Relaxed crystal structures

CaMnN2 (I-42d), relaxed in PBEsol:
{"group": "I-42d", "cell": {"a": 5.352, "c": 6.775}, "sites": [["Ca", "4a", 0, 0, 0], ["Mn", "4b", 0, 0, 0.5], ["N", "8d", 0.3404, 0.25, 0.125]]}

SrMnN2 (I-42d), relaxed in PBEsol:
{"group": "I-42d", "cell": {"a": 5.554, "c": 6.919}, "sites": [["Sr", "4a", 0, 0, 0], ["Mn", "4b", 0, 0, 0.5], ["N", "8d", 0.3656, 0.25, 0.125]]}
